Relaxed structures from a DFT study of these cases:
- (cyclopentadienyl)tris(dimethylamido)hafnium adsorbed on a full inhibitor layer of pyrrole (bound by pyrrole → C4H4N* + ½ H2; 4.0 per nm²) on bare Cu(111)
- the reaction HfCp(NMe2)3 → C11H22HfN3* + H* (by C-H scission; HfCp(NMe2)3 = (cyclopentadienyl)tris(dimethylamido)hafnium) at a full inhibitor layer of pyrrole (bound by pyrrole → C4H4N* + ½ H2; 4.0 per nm²) on bare Cu(111)
- the reaction HfCp(NMe2)3 → Hf(C5H5)(NMe2)2* + NMe2* (HfCp(NMe2)3 = (cyclopentadienyl)tris(dimethylamido)hafnium) at a full inhibitor layer of pyrrole (bound by pyrrole → C4H4N* + ½ H2; 4.0 per nm²) on bare Cu(111)
- the reaction [C4H4N]* + HfCp(NMe2)3 → NMe2* + [C4H4N]Hf(C5H5)(NMe2)2* (HfCp(NMe2)3 = (cyclopentadienyl)tris(dimethylamido)hafnium) at a full inhibitor layer of pyrrole (bound by pyrrole → C4H4N* + ½ H2; 4.0 per nm²) on bare Cu(111)
- (cyclopentadienyl)tris(dimethylamido)hafnium adsorbed on a full inhibitor layer of pyrrole (bound by pyrrole → C4H4N* + ½ H2; 4.0 per nm²), less one molecule per cell, on bare Cu(111)
- the reaction HfCp(NMe2)3 → C11H22HfN3* + H* (by C-H scission; HfCp(NMe2)3 = (cyclopentadienyl)tris(dimethylamido)hafnium) at a full inhibitor layer of pyrrole (bound by pyrrole → C4H4N* + ½ H2; 4.0 per nm²), less one molecule per cell, on bare Cu(111)
- the reaction [C4H4N]* + HfCp(NMe2)3 → NMe2* + [C4H4N]Hf(C5H5)(NMe2)2* (HfCp(NMe2)3 = (cyclopentadienyl)tris(dimethylamido)hafnium) at a full inhibitor layer of pyrrole (bound by pyrrole → C4H4N* + ½ H2; 4.0 per nm²), less one molecule per cell, on bare Cu(111)
- the reaction HfCp(NMe2)3 → Hf(C5H5)(NMe2)2* + NMe2* (HfCp(NMe2)3 = (cyclopentadienyl)tris(dimethylamido)hafnium) at a full inhibitor layer of pyrrole (bound by pyrrole → C4H4N* + ½ H2; 4.0 per nm²), less one molecule per cell, on bare Cu(111)

They can include metastable forms and reference structures, such as a clean host or a free molecule. Learned potentials proposed many of the starting structures, and made any amorphous part.

A slab (C35Cu108H47HfN9), relaxed in r2SCAN+rVV10 with the first 54 atoms held:
200
Lattice="13.0813 0 0 -6.5407 11.3288 0 0 0 30" pbc="T T F"
Cu 2.907 0 6
Cu 7.267 0 6
Cu 11.628 0 6
Cu 0.727 1.259 6
Cu 5.087 1.259 6
Cu 9.448 1.259 6
Cu -1.454 2.518 6
Cu 2.907 2.518 6
Cu 7.267 2.518 6
Cu 0.727 3.776 6
Cu 5.087 3.776 6
Cu 9.448 3.776 6
Cu -1.454 5.035 6
Cu 2.907 5.035 6
Cu 7.267 5.035 6
Cu -3.634 6.294 6
Cu 0.727 6.294 6
Cu 5.087 6.294 6
Cu -1.454 7.553 6
Cu 2.907 7.553 6
Cu 7.267 7.553 6
Cu -3.634 8.811 6
Cu 0.727 8.811 6
Cu 5.087 8.811 6
Cu -5.814 10.07 6
Cu -1.453 10.07 6
Cu 2.907 10.07 6
Cu 1.454 0 8.056
Cu 5.814 0 8.056
Cu 10.174 0 8.056
Cu -0.727 1.259 8.056
Cu 3.634 1.259 8.056
Cu 7.994 1.259 8.056
Cu 1.454 2.518 8.056
Cu 5.814 2.518 8.056
Cu 10.174 2.518 8.056
Cu -0.727 3.776 8.056
Cu 3.634 3.776 8.056
Cu 7.994 3.776 8.056
Cu -2.907 5.035 8.056
Cu 1.454 5.035 8.056
Cu 5.814 5.035 8.056
Cu -0.727 6.294 8.056
Cu 3.634 6.294 8.056
Cu 7.994 6.294 8.056
Cu -2.907 7.553 8.056
Cu 1.454 7.553 8.056
Cu 5.814 7.553 8.056
Cu -5.087 8.811 8.056
Cu -0.727 8.811 8.056
Cu 3.634 8.811 8.056
Cu -2.907 10.07 8.056
Cu 1.454 10.07 8.056
Cu 5.814 10.07 8.056
Cu 6.519 3.758 10.048
Cu 13.056 0.005 10.139
Cu 2.17 1.242 10.101
Cu 6.527 1.224 10.101
Cu 0 2.485 10.114
Cu 4.352 2.481 10.1
Cu 8.731 2.493 10.101
Cu 10.899 3.738 10.13
Cu 2.165 3.761 10.073
Cu -0.026 5.043 10.125
Cu 4.338 5.031 10.057
Cu 8.713 5.025 10.089
Cu -2.221 6.256 10.131
Cu 2.143 6.292 10.131
Cu 6.528 6.304 10.082
Cu -0.002 7.521 10.094
Cu 8.715 7.532 10.081
Cu 4.334 7.555 10.1
Cu -2.157 8.813 10.08
Cu 2.18 8.813 10.103
Cu 6.543 8.775 10.093
Cu -4.353 10.074 10.062
Cu -0.006 10.075 10.125
Cu 4.362 10.054 10.13
Cu 8.726 0.014 10.155
Cu 10.902 1.22 10.169
Cu -2.166 11.319 10.157
Cu 7.207 2.535 12.029
Cu 7.179 4.99 12.036
Cu -3.613 8.824 12.031
Cu -5.759 10.013 12.035
Cu 2.894 2.543 12.108
Cu 0.738 3.788 12.071
Cu 5.042 3.79 12.088
Cu 9.359 3.83 12.116
Cu 2.908 5.013 12.09
Cu 5.046 6.246 12.082
Cu -1.498 7.517 12.069
Cu 5.16 8.696 12.124
Cu 0.697 8.773 12.069
Cu 2.86 10.033 12.134
Cu -3.62 11.307 12.141
Cu 7.295 0.02 12.175
Cu 0.784 1.206 12.216
Cu 5.037 1.315 12.218
Cu 9.467 1.306 12.249
Cu -1.355 2.48 12.154
Cu -1.495 5.003 12.194
Cu 9.405 6.298 12.225
Cu 2.9 7.528 12.171
Cu 7.298 7.503 12.184
Cu -1.471 10.005 12.244
Cu 0.704 6.281 12.269
Cu 5.115 11.22 12.265
N 8.059 6.902 13.936
N 6.87 0.106 14.147
N 1.332 1.159 14.076
N 9.918 2.124 14.066
N 4.668 10.32 14.051
C 9.34 3.373 14.208
N 0.649 6.333 14.191
C 5.993 1.17 14.259
C 11.271 2.312 14.287
H 6.616 5.362 14.347
C 5.231 9.076 14.275
C 3.309 10.159 14.261
C -0.438 10.304 14.316
H 11.917 1.457 14.445
H 6.373 2.176 14.392
H 8.274 3.467 14.36
H -3.58 8.417 14.362
H 6.299 8.964 14.407
H 2.672 11.027 14.371
C 4.679 0.731 14.489
H 1.542 3.26 14.451
C 10.313 4.348 14.525
H -1.243 7.279 14.533
H 0.028 9.335 14.457
H -5.282 10.396 14.524
C -1.789 10.635 14.527
C -1.532 3.667 14.574
C 4.241 8.138 14.635
C 3.015 8.827 14.626
H 2.491 5.354 14.66
H 3.834 1.338 14.785
H -2.962 5.366 14.834
C 7.343 6.052 14.764
C -4.237 7.667 14.78
C 1.415 0.066 14.907
C 1.582 2.262 14.863
H -0.587 4.075 14.903
H 2.061 8.432 14.943
H -2.575 9.986 14.874
C 1.581 5.795 15.046
C -0.363 6.831 14.979
H 4.418 7.121 14.951
H 8.155 1.536 15.954
C 7.673 6.269 16.083
C 8.64 7.306 16.094
C 1.7 0.465 16.199
C 1.804 1.875 16.172
C -0.082 6.61 16.314
C 1.17 5.948 16.357
H 5.106 10.946 16.54
H 1.473 10.511 16.695
C 7.965 2.054 16.883
H 7.275 5.738 16.934
H 1.998 2.535 17.004
H -3.955 7.733 16.957
H 9.766 3.35 17.088
H -4.742 11.146 17.057
H 1.706 5.626 17.237
H -0.702 6.891 17.152
H -0.964 1.921 17.335
H 1.52 8.873 17.356
H 0.006 9.789 17.379
H 3.954 9.941 17.449
H 6.016 1.201 17.546
C 8.825 3.004 17.49
C 1.098 9.878 17.506
C 4.735 10.697 17.546
C 6.843 1.872 17.728
H 5.581 10.244 18.089
N 10.778 0.539 18.234
C 11.796 1.564 18.327
C 8.247 3.392 18.715
H -0.383 1.185 18.832
N 1.452 10.418 18.801
Hf 8.873 0.918 18.903
H 11.436 2.424 18.899
C 7.023 2.688 18.867
H 8.671 4.091 19.422
H 6.347 2.759 19.706
H 1.375 8.572 19.823
H -0.144 9.479 19.82
C 0.951 9.586 19.872
H 1.201 10.015 20.843
H 3.813 10.858 20.786
N 9.121 1.241 20.901
H 7.996 2.929 21.436
C 10.028 0.279 21.512
H 10.929 0.769 21.909
C 8.672 2.201 21.88
H 9.518 2.748 22.324
H 3.004 11.079 22.347
H 8.142 1.71 22.71

A slab (C35Cu108H47HfN9), relaxed in r2SCAN+rVV10 with the first 54 atoms held:
200
Lattice="13.0813 0 0 -6.5407 11.3288 0 0 0 30" pbc="T T F"
Cu 2.907 0 6
Cu 7.267 0 6
Cu 11.628 0 6
Cu 0.727 1.259 6
Cu 5.087 1.259 6
Cu 9.448 1.259 6
Cu -1.454 2.518 6
Cu 2.907 2.518 6
Cu 7.267 2.518 6
Cu 0.727 3.776 6
Cu 5.087 3.776 6
Cu 9.448 3.776 6
Cu -1.454 5.035 6
Cu 2.907 5.035 6
Cu 7.267 5.035 6
Cu -3.634 6.294 6
Cu 0.727 6.294 6
Cu 5.087 6.294 6
Cu -1.454 7.553 6
Cu 2.907 7.553 6
Cu 7.267 7.553 6
Cu -3.634 8.811 6
Cu 0.727 8.811 6
Cu 5.087 8.811 6
Cu -5.814 10.07 6
Cu -1.453 10.07 6
Cu 2.907 10.07 6
Cu 1.454 0 8.056
Cu 5.814 0 8.056
Cu 10.174 0 8.056
Cu -0.727 1.259 8.056
Cu 3.634 1.259 8.056
Cu 7.994 1.259 8.056
Cu 1.454 2.518 8.056
Cu 5.814 2.518 8.056
Cu 10.174 2.518 8.056
Cu -0.727 3.776 8.056
Cu 3.634 3.776 8.056
Cu 7.994 3.776 8.056
Cu -2.907 5.035 8.056
Cu 1.454 5.035 8.056
Cu 5.814 5.035 8.056
Cu -0.727 6.294 8.056
Cu 3.634 6.294 8.056
Cu 7.994 6.294 8.056
Cu -2.907 7.553 8.056
Cu 1.454 7.553 8.056
Cu 5.814 7.553 8.056
Cu -5.087 8.811 8.056
Cu -0.727 8.811 8.056
Cu 3.634 8.811 8.056
Cu -2.907 10.07 8.056
Cu 1.454 10.07 8.056
Cu 5.814 10.07 8.056
Cu 6.519 3.758 10.048
Cu 13.056 0.004 10.139
Cu 2.169 1.242 10.101
Cu 6.527 1.224 10.101
Cu 0 2.484 10.114
Cu 4.351 2.481 10.1
Cu 8.731 2.493 10.102
Cu 10.898 3.738 10.131
Cu 2.165 3.761 10.073
Cu -0.026 5.042 10.125
Cu 4.338 5.031 10.057
Cu 8.713 5.024 10.09
Cu -2.221 6.256 10.131
Cu 2.143 6.292 10.131
Cu 6.528 6.304 10.082
Cu -0.003 7.521 10.094
Cu 8.715 7.531 10.081
Cu 4.334 7.554 10.1
Cu -2.157 8.812 10.081
Cu 2.18 8.813 10.103
Cu 6.543 8.774 10.093
Cu -4.353 10.073 10.063
Cu -0.006 10.074 10.125
Cu 4.362 10.053 10.13
Cu 8.726 0.013 10.155
Cu 10.902 1.22 10.168
Cu -2.166 11.318 10.157
Cu 7.207 2.534 12.03
Cu 7.18 4.989 12.035
Cu -3.613 8.823 12.031
Cu -5.76 10.011 12.035
Cu 2.894 2.543 12.109
Cu 0.737 3.788 12.071
Cu 5.042 3.79 12.088
Cu 9.359 3.829 12.119
Cu 2.908 5.013 12.089
Cu 5.046 6.244 12.082
Cu -1.497 7.517 12.069
Cu 5.161 8.694 12.125
Cu 0.697 8.772 12.069
Cu 2.86 10.033 12.134
Cu -3.621 11.306 12.14
Cu 7.295 0.018 12.175
Cu 0.782 1.206 12.215
Cu 5.036 1.314 12.217
Cu 9.466 1.306 12.249
Cu -1.357 2.481 12.153
Cu -1.494 5.003 12.192
Cu 9.406 6.296 12.224
Cu 2.9 7.528 12.171
Cu 7.299 7.501 12.185
Cu -1.471 10.005 12.244
Cu 0.704 6.28 12.268
Cu 5.115 11.219 12.264
N 8.068 6.903 13.937
N 6.869 0.107 14.146
N 1.333 1.162 14.075
N 9.92 2.127 14.063
N 4.669 10.321 14.051
C 9.341 3.374 14.215
N 0.65 6.33 14.19
C 5.995 1.173 14.255
C 11.272 2.313 14.288
C 5.232 9.077 14.274
C 3.31 10.16 14.256
C -0.441 10.307 14.32
H 11.918 1.458 14.439
H 6.377 2.178 14.386
H 1.54 3.264 14.445
H 8.274 3.467 14.363
H 6.62 5.37 14.359
H -3.565 8.415 14.354
H 6.3 8.965 14.409
H 2.673 11.028 14.369
C 4.679 0.737 14.486
C 10.312 4.346 14.545
H -1.242 7.278 14.531
H 0.023 9.337 14.463
H -5.276 10.4 14.527
C -1.791 10.641 14.53
C -1.533 3.666 14.589
C 4.241 8.138 14.629
C 3.014 8.827 14.617
H 2.493 5.353 14.661
H 3.836 1.347 14.781
C 7.346 6.063 14.771
C -4.228 7.674 14.777
C 1.42 0.071 14.907
C 1.583 2.267 14.859
H -0.588 4.072 14.92
H -2.963 5.363 14.856
H 4.417 7.12 14.944
H 2.06 8.43 14.932
H -2.579 9.995 14.878
C 1.583 5.796 15.046
C -0.36 6.832 14.977
H 8.158 1.551 15.953
C 7.671 6.295 16.089
C 8.641 7.328 16.094
C 1.707 0.472 16.198
C 1.81 1.883 16.168
C -0.079 6.614 16.312
C 1.172 5.95 16.357
H 5.13 11.053 16.505
H 1.5 10.485 16.697
C 7.923 2.045 16.885
H 7.266 5.775 16.944
H 2.005 2.545 16.998
H -3.955 7.763 16.954
H 9.642 3.442 17.136
H -4.728 11.155 17.056
H 1.708 5.631 17.238
H -0.698 6.897 17.15
H -1.018 2.047 17.295
H 1.63 8.852 17.361
H 0.079 9.702 17.413
H 4.012 10.013 17.416
H 6.018 1.069 17.506
C 8.717 3.035 17.519
C 1.169 9.838 17.517
C 4.77 10.793 17.511
C 6.803 1.783 17.711
H 5.631 10.364 18.05
N 10.781 0.617 18.203
C 11.764 1.676 18.288
C 8.098 3.369 18.741
H -0.398 1.326 18.784
N 1.526 10.398 18.803
Hf 8.875 0.933 18.895
H 11.381 2.522 18.866
C 6.916 2.593 18.863
H 8.469 4.08 19.464
H 6.224 2.611 19.692
H 1.55 8.55 19.82
H -0.004 9.397 19.865
C 1.087 9.546 19.885
H 1.35 9.983 20.85
H 3.972 10.996 20.778
N 9.128 1.259 20.894
H 7.846 2.829 21.439
C 10.106 0.372 21.509
H 10.95 0.936 21.933
C 8.593 2.17 21.877
H 9.383 2.795 22.32
H 3.116 11.117 22.326
H 8.118 1.626 22.707

A slab (C24Cu108H24N6), relaxed in r2SCAN+rVV10 with the first 54 atoms held:
162
Lattice="13.0813 0 0 -6.5407 11.3288 0 0 0 25" pbc="T T F"
Cu 2.907 0 6
Cu 7.267 0 6
Cu 11.628 0 6
Cu 0.727 1.259 6
Cu 5.087 1.259 6
Cu 9.448 1.259 6
Cu -1.454 2.518 6
Cu 2.907 2.518 6
Cu 7.267 2.518 6
Cu 0.727 3.776 6
Cu 5.087 3.776 6
Cu 9.448 3.776 6
Cu -1.454 5.035 6
Cu 2.907 5.035 6
Cu 7.267 5.035 6
Cu -3.634 6.294 6
Cu 0.727 6.294 6
Cu 5.087 6.294 6
Cu -1.454 7.553 6
Cu 2.907 7.553 6
Cu 7.267 7.553 6
Cu -3.634 8.811 6
Cu 0.727 8.811 6
Cu 5.087 8.811 6
Cu -5.814 10.07 6
Cu -1.453 10.07 6
Cu 2.907 10.07 6
Cu 1.454 0 8.056
Cu 5.814 0 8.056
Cu 10.174 0 8.056
Cu -0.727 1.259 8.056
Cu 3.634 1.259 8.056
Cu 7.994 1.259 8.056
Cu 1.454 2.518 8.056
Cu 5.814 2.518 8.056
Cu 10.174 2.518 8.056
Cu -0.727 3.776 8.056
Cu 3.634 3.776 8.056
Cu 7.994 3.776 8.056
Cu -2.907 5.035 8.056
Cu 1.454 5.035 8.056
Cu 5.814 5.035 8.056
Cu -0.727 6.294 8.056
Cu 3.634 6.294 8.056
Cu 7.994 6.294 8.056
Cu -2.907 7.553 8.056
Cu 1.454 7.553 8.056
Cu 5.814 7.553 8.056
Cu -5.087 8.811 8.056
Cu -0.727 8.811 8.056
Cu 3.634 8.811 8.056
Cu -2.907 10.07 8.056
Cu 1.454 10.07 8.056
Cu 5.814 10.07 8.056
Cu 8.716 0.011 10.098
Cu 2.182 1.236 10.099
Cu 6.521 1.216 10.126
Cu 10.881 1.261 10.116
Cu -0.009 2.475 10.132
Cu 4.375 2.484 10.1
Cu 8.71 2.51 10.106
Cu 10.891 3.731 10.129
Cu 2.176 3.783 10.084
Cu 6.53 3.757 10.066
Cu -0.006 5.031 10.083
Cu 4.317 5.026 10.117
Cu 8.734 5.037 10.135
Cu -2.205 6.277 10.107
Cu 2.175 6.28 10.1
Cu 6.529 6.272 10.057
Cu -0.013 7.517 10.11
Cu 4.362 7.548 10.094
Cu 8.725 7.541 10.089
Cu -2.182 8.81 10.132
Cu 2.161 8.807 10.064
Cu 6.511 8.794 10.081
Cu -4.335 10.054 10.133
Cu -0.029 10.07 10.105
Cu 4.369 10.051 10.093
Cu -6.535 11.326 10.084
Cu -2.2 11.323 10.213
Cu 2.926 2.567 12.043
Cu 7.223 7.506 12.037
Cu 7.236 9.994 12.044
Cu 7.203 2.537 12.071
Cu 0.726 3.753 12.055
Cu 5.071 3.799 12.115
Cu -1.45 4.992 12.083
Cu 7.217 5.022 12.092
Cu 5.092 6.272 12.099
Cu -1.423 7.519 12.12
Cu 2.917 7.591 12.055
Cu 0.721 8.774 12.072
Cu 2.909 10.053 12.054
Cu 0.788 11.276 12.134
Cu 5.094 11.316 12.065
Cu 0.763 1.223 12.189
Cu 9.417 1.256 12.169
Cu -1.37 2.479 12.242
Cu 9.413 3.794 12.171
Cu 0.736 6.27 12.189
Cu 9.411 6.273 12.216
Cu -3.665 8.773 12.185
Cu 5.074 8.798 12.241
Cu -1.489 10.032 12.238
Cu 5.049 1.306 12.263
Cu 2.929 5.07 12.264
Cu -3.683 11.315 12.288
N 1.66 0.586 13.918
N 1.917 5.694 13.885
N -3.33 7.182 13.922
N 9.635 1.799 14.08
N 4.74 8.695 14.13
N 0.6 11.094 14.13
H -1.263 6.644 14.249
C 6.547 0.99 14.274
C 10.969 1.539 14.281
C 9.485 3.16 14.301
H 0.97 3.829 14.293
H 2.658 7.671 14.34
H 7.027 10.134 14.297
C -0.418 10.166 14.26
H 11.335 0.521 14.363
H 7.16 1.875 14.384
H 2.647 2.431 14.4
H 8.501 3.595 14.432
H 7.808 7.927 14.443
H -0.176 9.12 14.411
H 3.38 10.336 14.442
C 5.158 0.873 14.476
C -1.66 10.8 14.478
C -1.415 2.705 14.635
C 1.084 4.857 14.603
C 1.98 6.874 14.611
H 5.885 6.956 14.628
C -2.129 7.19 14.614
C 10.71 3.744 14.665
C -4.235 7.842 14.729
C -5.621 11.04 14.707
C 2.053 1.606 14.772
H 4.501 1.645 14.84
H -2.582 10.328 14.79
C 3.961 9.539 14.891
H -0.399 2.721 14.995
H -2.223 4.764 14.988
C 5.259 7.758 14.995
C 0.632 5.483 15.749
C 1.203 6.774 15.75
C -2.287 7.817 15.836
C -3.632 8.235 15.909
C 0.856 0.165 16.002
C 1.586 1.381 16.045
C 4.001 9.155 16.218
C 4.835 8.014 16.284
H -0.008 5.051 16.503
H 1.111 7.534 16.51
H -1.522 7.944 16.586
H -4.114 8.758 16.72
H -6.201 11.005 16.814
H 1.749 2.016 16.903
H 3.486 9.638 17.034
H 5.087 7.441 17.163

A slab (C35Cu108H47HfN9), relaxed in r2SCAN+rVV10 with the first 54 atoms held:
200
Lattice="13.0813 0 0 -6.5407 11.3288 0 0 0 30" pbc="T T F"
Cu 2.907 0 6
Cu 7.267 0 6
Cu 11.628 0 6
Cu 0.727 1.259 6
Cu 5.087 1.259 6
Cu 9.448 1.259 6
Cu -1.454 2.518 6
Cu 2.907 2.518 6
Cu 7.267 2.518 6
Cu 0.727 3.776 6
Cu 5.087 3.776 6
Cu 9.448 3.776 6
Cu -1.454 5.035 6
Cu 2.907 5.035 6
Cu 7.267 5.035 6
Cu -3.634 6.294 6
Cu 0.727 6.294 6
Cu 5.087 6.294 6
Cu -1.454 7.553 6
Cu 2.907 7.553 6
Cu 7.267 7.553 6
Cu -3.634 8.811 6
Cu 0.727 8.811 6
Cu 5.087 8.811 6
Cu -5.814 10.07 6
Cu -1.453 10.07 6
Cu 2.907 10.07 6
Cu 1.454 0 8.056
Cu 5.814 0 8.056
Cu 10.174 0 8.056
Cu -0.727 1.259 8.056
Cu 3.634 1.259 8.056
Cu 7.994 1.259 8.056
Cu 1.454 2.518 8.056
Cu 5.814 2.518 8.056
Cu 10.174 2.518 8.056
Cu -0.727 3.776 8.056
Cu 3.634 3.776 8.056
Cu 7.994 3.776 8.056
Cu -2.907 5.035 8.056
Cu 1.454 5.035 8.056
Cu 5.814 5.035 8.056
Cu -0.727 6.294 8.056
Cu 3.634 6.294 8.056
Cu 7.994 6.294 8.056
Cu -2.907 7.553 8.056
Cu 1.454 7.553 8.056
Cu 5.814 7.553 8.056
Cu -5.087 8.811 8.056
Cu -0.727 8.811 8.056
Cu 3.634 8.811 8.056
Cu -2.907 10.07 8.056
Cu 1.454 10.07 8.056
Cu 5.814 10.07 8.056
Cu 6.524 3.768 10.048
Cu 6.53 6.276 10.047
Cu 13.057 0.01 10.146
Cu 2.161 1.228 10.106
Cu 6.525 1.22 10.098
Cu -0.003 2.48 10.129
Cu 4.361 2.505 10.111
Cu 8.731 2.509 10.096
Cu 10.885 3.741 10.111
Cu 2.165 3.758 10.077
Cu -0.001 5.039 10.104
Cu 4.336 5.033 10.064
Cu -2.21 6.272 10.09
Cu 2.153 6.28 10.096
Cu 0.011 7.52 10.093
Cu 4.366 7.539 10.113
Cu 8.724 7.533 10.091
Cu -2.184 8.802 10.112
Cu 2.182 8.823 10.091
Cu 6.511 8.813 10.068
Cu -4.343 10.037 10.105
Cu -0.013 10.073 10.119
Cu 4.354 10.065 10.116
Cu -2.171 11.319 10.128
Cu 8.724 0.012 10.178
Cu 10.895 1.223 10.157
Cu 8.715 5.036 10.16
Cu 7.216 2.533 11.996
Cu -1.416 7.499 12.045
Cu 7.207 7.532 12.017
Cu 7.293 10.008 12.045
Cu 2.881 2.536 12.091
Cu 0.713 3.765 12.089
Cu 5.053 3.81 12.133
Cu -1.461 5.006 12.081
Cu 2.88 5.01 12.098
Cu 7.205 5.046 12.12
Cu 2.917 7.518 12.072
Cu 0.736 8.774 12.071
Cu -3.626 11.28 12.115
Cu 7.289 0.004 12.197
Cu 5.029 1.319 12.176
Cu 9.443 1.318 12.222
Cu -1.417 2.507 12.155
Cu 9.415 3.839 12.193
Cu 5.058 6.27 12.16
Cu 9.43 6.297 12.244
Cu -3.652 8.745 12.202
Cu 5.083 8.748 12.181
Cu -1.478 9.985 12.192
Cu 2.878 10 12.174
Cu 5.087 11.26 12.231
Cu 0.755 1.215 12.265
Cu 0.737 6.267 12.274
H 5.814 5.016 13.118
N 4.543 10.355 13.933
N 9.687 2.163 14.015
N -3.588 7.309 13.974
N 6.722 0.06 14.147
N 1.164 1.14 14.159
C 5.844 1.124 14.232
H 7.981 3.473 14.153
N 1.023 6.222 14.189
C 9.049 3.366 14.323
H 7.409 7.607 14.338
C -0.593 10.253 14.265
H 2.578 11.176 14.276
C 4.516 0.68 14.382
H 6.228 2.123 14.398
H -1.502 7.114 14.439
H 2.643 7.601 14.438
H -0.118 9.29 14.429
H 6.319 9.291 14.444
C -1.957 10.581 14.403
H -5.085 10.381 14.506
H 3.651 1.27 14.649
H 1.035 3.228 14.62
H 4.146 3.731 14.588
C 3.312 10.442 14.567
H 11.538 1.332 14.683
C 10.848 2.162 14.736
H -0.544 4.895 14.735
C 5.281 9.454 14.671
H -2.75 9.917 14.709
C -2.489 7.372 14.802
C 8.406 7.64 14.758
C 1.402 0.039 14.941
H 4.798 6.204 14.886
C 1.942 6.931 14.919
C 1.218 2.231 14.993
C 0.267 5.515 15.083
C 9.8 4.072 15.279
C 10.931 3.298 15.543
C 3.985 3.932 15.657
H 9.549 5.035 15.699
C 5.427 5.778 15.666
C 3.306 9.661 15.711
H 3.085 4.546 15.759
C 4.559 9.03 15.779
H 6.296 6.336 16
C -4.27 7.929 16.046
C -2.864 7.743 16.076
H 7.907 0.745 16.236
H 3.835 2.99 16.179
H -1.342 3.518 16.223
N 5.151 4.646 16.201
C 1.59 0.413 16.259
C 1.465 1.823 16.293
C 1.77 6.68 16.272
C 0.691 5.766 16.376
H 2.483 9.568 16.401
H 4.92 8.38 16.563
H 5.773 0.109 16.659
H 8.625 2.213 16.883
H -2.201 7.868 16.92
H 8.177 8.251 16.86
C 7.954 1.39 17.12
H 2.333 7.127 17.078
H -4.752 11.076 17.087
H 1.53 2.469 17.156
H 8.162 5.792 17.178
H 0.258 5.363 17.28
N 6.62 1.867 17.459
C 5.693 0.736 17.551
H 4.653 1.063 17.622
H 8.387 0.799 17.941
Hf 5.902 3.651 18.047
C 7.777 5.362 18.091
H 5.924 0.103 18.421
H 9.105 3.619 18.414
H 3.687 5.32 18.385
H 2.285 4.283 18.551
H 6.101 6.745 18.621
C 8.282 4.229 18.752
C 6.691 5.87 18.856
N 4.131 3.331 18.959
C 3.269 4.502 18.984
H 2.668 1.899 19.459
C 3.633 2.282 19.82
H 4.329 1.444 19.861
C 7.503 4.014 19.915
H 3.121 4.878 20.007
C 6.535 5.045 19.995
H 7.635 3.21 20.625
H 3.48 2.648 20.846
H 5.789 5.16 20.767
